Relaxed crystal structures

Na2Gd2Ti3O10 (I4/mmm), relaxed in r2SCAN+U:
{"group": "I4/mmm", "cell": {"a": 3.8, "c": 28.398}, "sites": [["Na", "4e", 0, 0, 0.2875], ["Gd", "4e", 0, 0, 0.4245], ["Ti", "2a", 0, 0, 0], ["Ti", "4e", 0, 0, 0.1458], ["O", "4c", 0, 0.5, 0], ["O", "4e", 0, 0, 0.0674], ["O", "4e", 0, 0, 0.2075], ["O", "8g", 0, 0.5, 0.1303]]}

GdTiTaO6 (P312), relaxed in r2SCAN+U:
{"group": "P312", "cell": {"a": 5.187, "c": 4.915}, "sites": [["Gd", "1a", 0, 0, 0], ["Ti", "1d", "1/3", "2/3", 0.5], ["Ta", "1f", "2/3", "1/3", 0.5], ["O", "6l", 0.0026, 0.3652, 0.2815]]}

GdTiTaO6 (P312), relaxed in HSE06:
{"group": "P312", "cell": {"a": 5.171, "c": 4.936}, "sites": [["Gd", "1a", 0, 0, 0], ["Ti", "1d", "1/3", "2/3", 0.5], ["Ta", "1f", "2/3", "1/3", 0.5], ["O", "6l", 0.0035, 0.3661, 0.2833]]}

NaLaTiO4 (P4/nmm), relaxed in r2SCAN+U:
{"group": "P4/nmm", "origin": 2, "cell": {"a": 3.76, "c": 13.136}, "sites": [["Na", "2c", 0.25, 0.25, 0.0824], ["La", "2c", 0.25, 0.25, 0.3901], ["Ti", "2c", 0.25, 0.25, 0.7763], ["O", "2c", 0.25, 0.25, 0.571], ["O", "2c", 0.25, 0.25, 0.909], ["O", "4f", 0.75, 0.25, 0.26]]}

Gd2ZnTiO6 (P21/c), relaxed in r2SCAN+U:
{"group": "P2_1/c", "cell": {"a": 5.359, "b": 5.661, "c": 9.334, "beta": 124.55}, "sites": [["Gd", "4e", 0.231, 0.0664, 0.7485], ["Zn", "2a", 0, 0, 0], ["Ti", "2d", 0.5, 0, 0.5], ["O", "4e", 0.1505, 0.1864, 0.447], ["O", "4e", 0.2577, 0.7074, 0.4412], ["O", "4e", 0.3666, 0.0387, 0.2576]]}

GdTiSbO6 (P312), relaxed in r2SCAN+U:
{"group": "P312", "cell": {"a": 5.192, "c": 4.934}, "sites": [["Gd", "1a", 0, 0, 0], ["Ti", "1d", "1/3", "2/3", 0.5], ["Sb", "1f", "2/3", "1/3", 0.5], ["O", "6l", 0.0015, 0.3656, 0.281]]}

NaGdTi2O6 (Pmc21), relaxed in r2SCAN+U:
{"group": "Pmc2_1", "cell": {"a": 7.701, "b": 5.345, "c": 5.442}, "sites": [["Na", "2a", 0, 0.2483, 0], ["Gd", "2b", 0.5, 0.24, 0.0669], ["Ti", "4c", 0.2387, 0.2582, 0.5281], ["O", "2a", 0, 0.1832, 0.5346], ["O", "2b", 0.5, 0.3327, 0.4916], ["O", "4c", 0.2257, 0.448, 0.211], ["O", "4c", 0.3033, 0.0392, 0.7962]]}
